Relaxed structures: Pm-3m YbHg(100) on I41/a CaWO4(001)

2 cells of YbHg(100) on 1 of CaWO4(001), with [01-1] along [100]; the film is strained by +1.5% and +1.5% in the plane and −1.7% along its normal. The learned potential PET-MAD placed the film on the substrate, for up to three pairs of terminations. DFT then relaxed up to 6 Å on each side of the interface, with the rest of the substrate held and the rest of the film rigid, and the same atoms of each slab alone.

The interface (7 Ca, 8 Hg, 28 O, 7 W and 8 Yb atoms), relaxed in r2SCAN+rVV10:
58
Lattice="5.2217 0 0 0 5.2217 0 0 0 48" pbc="T T F"
O 4.329 1.166 7.191
O 0.888 4.069 7.191
W 5.217 0.004 8.176
Ca 2.607 2.612 8.2
O 1.287 0.911 9.078
O 3.929 4.314 9.075
O 3.968 1.751 9.989
O 1.252 3.473 9.992
Ca 2.609 0.001 10.93
W 5.221 2.611 10.938
O 0.816 1.363 11.917
O 4.404 3.86 11.918
O 3.429 1.351 12.803
O 1.793 3.87 12.803
Ca 0 0 13.781
W 2.611 2.611 13.781
O 1.351 1.793 14.758
O 3.87 3.429 14.758
O 3.87 0.818 15.617
O 1.351 4.404 15.617
W 2.611 0 16.595
Ca 0 2.611 16.595
O 1.793 1.26 17.573
O 3.429 3.962 17.573
O 4.404 1.26 18.432
O 0.818 3.962 18.432
W 0 0 19.41
Ca 2.611 2.611 19.41
O 1.26 0.818 20.388
O 3.962 4.404 20.388
O 3.932 1.75 21.19
O 1.353 3.387 21.405
Ca 2.657 0.046 22.238
W 5.217 2.502 22.195
O 0.68 1.181 23.175
O 4.395 3.731 23.186
O 3.233 1.153 24.319
Ca 5.046 4.971 25.017
W 2.505 2.185 25.649
O 1.216 3.53 26.175
O 3.753 3.476 26.175
O 1.173 1.011 26.295
Yb 5.084 2.367 27.609
Yb 2.392 4.857 27.59
Hg 5.023 4.932 29.52
Hg 2.461 2.265 29.559
Yb 5.06 2.292 31.341
Yb 2.433 4.885 31.334
Hg 2.44 2.283 33.177
Hg 5.051 4.894 33.177
Yb 5.051 2.283 34.965
Yb 2.44 4.894 34.965
Hg 2.442 2.285 36.832
Hg 5.053 4.896 36.832
Yb 5.052 2.28 38.698
Yb 2.441 4.891 38.698
Hg 2.44 2.276 40.538
Hg 5.051 4.887 40.538

The strained slab of Pm-3m YbHg(100) alone (8 Hg and 8 Yb atoms), relaxed in r2SCAN+rVV10:
16
Lattice="5.2217 0 0 0 5.2217 0 0 0 26.88" pbc="T T F"
Yb 5.048 2.266 7.163
Yb 2.437 4.877 7.164
Hg 2.437 2.266 8.85
Hg 5.048 4.877 8.85
Yb 5.048 2.266 10.754
Yb 2.437 4.877 10.754
Hg 2.437 2.266 12.585
Hg 5.048 4.877 12.585
Yb 5.048 2.266 14.373
Yb 2.437 4.877 14.373
Hg 2.439 2.269 16.24
Hg 5.05 4.88 16.24
Yb 5.048 2.263 18.106
Yb 2.438 4.874 18.106
Hg 2.437 2.26 19.945
Hg 5.047 4.87 19.945

The interface (7 Ca, 8 Hg, 28 O, 7 W and 8 Yb atoms), relaxed in r2SCAN+rVV10:
58
Lattice="5.2217 0 0 0 5.2217 0 0 0 48" pbc="T T F"
O 4.329 1.166 6.95
O 0.888 4.069 6.95
W 5.217 0.004 7.935
Ca 2.607 2.612 7.959
O 1.287 0.911 8.837
O 3.929 4.314 8.834
O 3.968 1.751 9.748
O 1.252 3.473 9.751
Ca 2.609 0.001 10.689
W 5.221 2.611 10.698
O 0.816 1.363 11.677
O 4.404 3.86 11.677
O 3.429 1.351 12.562
O 1.793 3.87 12.562
Ca 0 0 13.54
W 2.611 2.611 13.54
O 1.351 1.793 14.518
O 3.87 3.429 14.518
O 3.87 0.818 15.377
O 1.351 4.404 15.377
W 2.611 0 16.354
Ca 0 2.611 16.354
O 1.793 1.26 17.332
O 3.429 3.962 17.332
O 4.404 1.26 18.191
O 0.818 3.962 18.191
W 0 0 19.169
Ca 2.611 2.611 19.169
O 1.26 0.818 20.147
O 3.962 4.404 20.147
O 3.988 1.787 21.019
O 1.232 3.435 21.019
Ca 2.61 0 21.994
W 5.221 2.611 22.015
O 0.883 1.374 22.972
O 4.335 3.847 22.971
O 3.529 1.309 23.817
O 1.688 3.912 23.816
W 2.608 2.61 24.693
Ca 5.219 5.221 24.776
O 1.463 1.757 25.729
O 3.752 3.464 25.729
Hg 3.959 1.245 27.986
Hg 1.26 3.998 27.986
Yb 1.312 1.326 29.724
Yb 3.907 3.919 29.724
Hg 3.916 1.311 31.604
Hg 1.302 3.935 31.603
Yb 1.303 1.318 33.439
Yb 3.914 3.928 33.439
Hg 3.914 1.318 35.226
Hg 1.303 3.928 35.226
Yb 1.305 1.317 37.134
Yb 3.916 3.928 37.134
Hg 3.916 1.319 39.091
Hg 1.305 3.93 39.091
Yb 1.307 1.317 40.87
Yb 3.918 3.928 40.87

The strained slab of Pm-3m YbHg(100) alone (8 Hg and 8 Yb atoms), relaxed in r2SCAN+rVV10:
16
Lattice="5.2217 0 0 0 5.2217 0 0 0 26.88" pbc="T T F"
Hg 3.912 1.315 7.047
Hg 1.297 3.928 7.047
Yb 1.3 1.317 8.775
Yb 3.909 3.927 8.775
Hg 3.911 1.317 10.666
Hg 1.298 3.929 10.666
Yb 1.299 1.319 12.518
Yb 3.91 3.929 12.518
Hg 3.91 1.319 14.306
Hg 1.299 3.929 14.306
Yb 1.301 1.318 16.213
Yb 3.912 3.929 16.213
Hg 3.911 1.32 18.171
Hg 1.301 3.931 18.171
Yb 1.302 1.318 19.949
Yb 3.913 3.929 19.949
